Relaxed structures: Fd-3m C(110) on Pmc21 ScAlN2(110) [wurtzite (10-10)]

4 cells of C(110) on 1 of ScAlN2(110), with [1-10] along [001]; the film is strained by −2.0% and −4.7% in the plane and +0.7% along its normal. The learned potential PET-MAD placed the film on the substrate, for up to three pairs of terminations. DFT then relaxed up to 6 Å on each side of the interface, with the rest of the substrate held and the rest of the film rigid, and the same atoms of each slab alone.

The interface (Al14C88H8N28Sc14), relaxed in r2SCAN+rVV10:
152
Lattice="4.9339 0 0 0 6.7844 0 0 0 48" pbc="T T F"
Sc 2.516 4.677 7.133
N 4.404 1.122 7.25
N 4.497 4.73 7.292
Al 2.668 1.223 7.615
Sc 4.923 2.88 8.123
Al 0.035 6.357 8.099
N 1.935 6.409 8.066
N 2.164 2.896 8.228
Al 2.566 2.873 10.145
Sc 2.455 6.293 10.093
N 4.607 6.376 10.062
N 4.436 2.754 10.151
Al 0.078 1.21 11.025
N 1.969 1.298 10.956
N 2.157 4.477 11.113
Sc 4.924 4.517 11.068
N 4.626 1.225 12.93
Sc 2.464 1.184 12.953
Al 2.559 4.495 12.998
N 4.437 4.391 13.057
Al 0.092 2.847 13.924
N 1.97 2.951 13.866
N 2.159 6.117 13.993
Sc 4.931 6.158 13.969
Sc 2.464 2.81 15.849
N 4.626 2.852 15.826
Al 2.559 6.121 15.895
N 4.437 6.018 15.953
Al 0.092 4.473 16.82
N 1.97 4.577 16.762
N 2.159 0.959 16.889
Sc 4.931 1 16.866
Sc 2.464 4.436 18.746
N 4.626 4.478 18.722
N 4.437 0.86 18.849
Al 2.559 0.963 18.791
Al 0.092 6.1 19.717
N 1.97 6.203 19.658
N 2.159 2.585 19.785
Sc 4.931 2.627 19.762
N 4.62 6.118 21.596
N 4.437 2.478 21.726
Al 2.557 2.575 21.705
Sc 2.466 6.113 21.653
Al 0.092 0.932 22.598
Sc 4.927 4.255 22.588
N 1.98 1.062 22.661
N 2.146 4.248 22.66
N 4.57 0.857 24.427
N 4.403 4.021 24.517
Al 2.589 4.254 24.515
Sc 2.45 0.921 24.734
Al 4.895 2.43 25.382
Sc 0.048 5.78 25.441
N 1.861 2.799 25.502
N 2.257 5.815 25.67
C 1.819 3.456 26.715
C 2.141 6.428 27.159
C 0.9 0.461 27.335
C 4.388 2.946 27.268
C 0.649 3.903 27.276
C 3.356 0.415 27.438
C 4.583 6.498 27.354
C 3.01 3.478 27.603
C 0.966 1.402 28.497
C 0.821 4.684 28.548
C 2.067 5.514 28.544
C 3.381 1.313 28.611
C 4.616 2.159 28.56
C 2.261 2.266 28.617
C 3.252 4.643 28.59
C 4.526 5.515 28.574
C 0.898 0.494 29.83
C 2.104 6.403 29.825
C 4.573 6.401 29.835
C 3.348 0.462 29.869
C 2.132 3.028 29.893
C 4.587 3.01 29.853
C 0.875 3.862 29.862
C 3.347 3.873 29.905
C 0.884 1.32 31.128
C 3.351 1.32 31.128
C 2.117 2.171 31.128
C 4.584 2.171 31.128
C 0.884 4.713 31.128
C 3.351 4.713 31.128
C 2.117 5.563 31.128
C 4.584 5.563 31.128
C 0.884 0.475 32.395
C 3.351 0.475 32.395
C 2.117 3.016 32.395
C 4.584 3.016 32.395
C 0.884 3.867 32.395
C 3.351 3.867 32.395
C 2.117 6.409 32.395
C 4.584 6.409 32.395
C 0.884 1.32 33.662
C 3.351 1.32 33.662
C 2.117 2.171 33.663
C 4.584 2.171 33.663
C 0.884 4.713 33.662
C 3.351 4.713 33.662
C 2.117 5.563 33.663
C 4.584 5.563 33.663
C 0.884 0.475 34.929
C 3.351 0.475 34.929
C 2.117 3.016 34.929
C 4.584 3.016 34.929
C 0.884 3.867 34.929
C 3.351 3.867 34.929
C 2.117 6.409 34.929
C 4.584 6.409 34.929
C 0.884 1.32 36.196
C 3.351 1.32 36.196
C 2.117 2.171 36.197
C 4.584 2.171 36.197
C 0.884 4.713 36.196
C 3.351 4.713 36.196
C 2.117 5.563 36.197
C 4.584 5.563 36.197
C 0.884 0.476 37.459
C 3.351 0.476 37.459
C 2.117 3.016 37.459
C 4.584 3.016 37.459
C 0.884 3.868 37.459
C 3.351 3.868 37.459
C 2.117 6.408 37.459
C 4.584 6.408 37.459
C 0.884 1.321 38.724
C 3.351 1.321 38.724
C 2.117 2.171 38.724
C 4.584 2.171 38.724
C 0.884 4.713 38.724
C 3.351 4.713 38.724
C 2.117 5.563 38.724
C 4.584 5.563 38.724
C 0.884 0.467 39.974
C 3.351 0.467 39.974
C 2.117 3.025 39.974
C 4.584 3.025 39.974
C 0.884 3.859 39.974
C 3.351 3.859 39.974
C 2.117 6.418 39.974
C 4.584 6.418 39.974
H 0.886 1.082 40.869
H 3.353 1.082 40.869
H 2.12 2.412 40.871
H 4.587 2.412 40.871
H 0.886 4.474 40.869
H 3.353 4.474 40.869
H 2.12 5.804 40.871
H 4.587 5.804 40.871

The strained slab of Fd-3m C(110) alone (C88H8), relaxed in r2SCAN+rVV10:
96
Lattice="4.9339 0 0 0 6.7844 0 0 0 26.88" pbc="T T F"
C 0.943 0.298 6.73
C 3.408 0.298 6.728
C 2.179 2.999 6.728
C 4.646 2.998 6.729
C 0.945 3.691 6.725
C 3.413 3.691 6.727
C 2.175 6.388 6.732
C 4.642 6.39 6.732
C 0.945 1.249 7.857
C 3.411 1.248 7.856
C 2.178 2.047 7.852
C 4.645 2.045 7.854
C 0.945 4.64 7.854
C 3.411 4.641 7.855
C 2.178 5.437 7.857
C 4.645 5.438 7.856
C 0.945 0.372 9.147
C 3.411 0.371 9.146
C 2.178 2.917 9.147
C 4.644 2.917 9.149
C 0.943 3.766 9.146
C 3.411 3.766 9.147
C 4.646 6.308 9.15
C 2.178 6.308 9.15
C 0.943 1.218 10.413
C 3.41 1.218 10.413
C 2.176 2.068 10.413
C 4.643 2.068 10.413
C 0.943 4.61 10.413
C 3.41 4.61 10.413
C 2.176 5.461 10.413
C 4.643 5.461 10.413
C 0.943 0.372 11.68
C 3.41 0.372 11.68
C 2.176 2.914 11.68
C 4.643 2.914 11.68
C 0.943 3.765 11.68
C 3.41 3.765 11.68
C 2.176 6.306 11.68
C 4.643 6.306 11.68
C 0.943 1.218 12.947
C 3.41 1.218 12.947
C 2.176 2.068 12.947
C 4.643 2.068 12.947
C 0.943 4.61 12.947
C 3.41 4.61 12.947
C 2.176 5.461 12.947
C 4.643 5.461 12.947
C 0.943 0.372 14.214
C 3.41 0.372 14.214
C 2.176 2.914 14.214
C 4.643 2.914 14.214
C 0.943 3.765 14.214
C 3.41 3.765 14.214
C 2.176 6.306 14.214
C 4.643 6.306 14.214
C 0.943 1.218 15.481
C 3.41 1.218 15.481
C 2.176 2.068 15.481
C 4.643 2.068 15.481
C 0.943 4.61 15.481
C 3.41 4.61 15.481
C 2.176 5.461 15.481
C 4.643 5.461 15.481
C 0.943 0.373 16.744
C 3.41 0.373 16.744
C 2.176 2.913 16.744
C 4.643 2.913 16.744
C 0.943 3.765 16.744
C 3.41 3.765 16.744
C 2.176 6.305 16.744
C 4.643 6.305 16.744
C 0.943 1.218 18.008
C 3.41 1.218 18.008
C 2.176 2.068 18.009
C 4.643 2.068 18.009
C 0.943 4.61 18.008
C 3.41 4.61 18.008
C 2.176 5.46 18.009
C 4.643 5.46 18.009
C 0.943 0.364 19.258
C 3.41 0.364 19.258
C 2.176 2.923 19.259
C 4.643 2.923 19.259
C 0.943 3.756 19.258
C 3.41 3.756 19.258
C 2.176 6.315 19.259
C 4.643 6.315 19.259
H 0.945 0.979 20.154
H 3.412 0.979 20.154
H 2.179 2.309 20.156
H 4.646 2.309 20.156
H 0.945 4.371 20.154
H 3.412 4.371 20.154
H 2.179 5.701 20.156
H 4.646 5.701 20.156
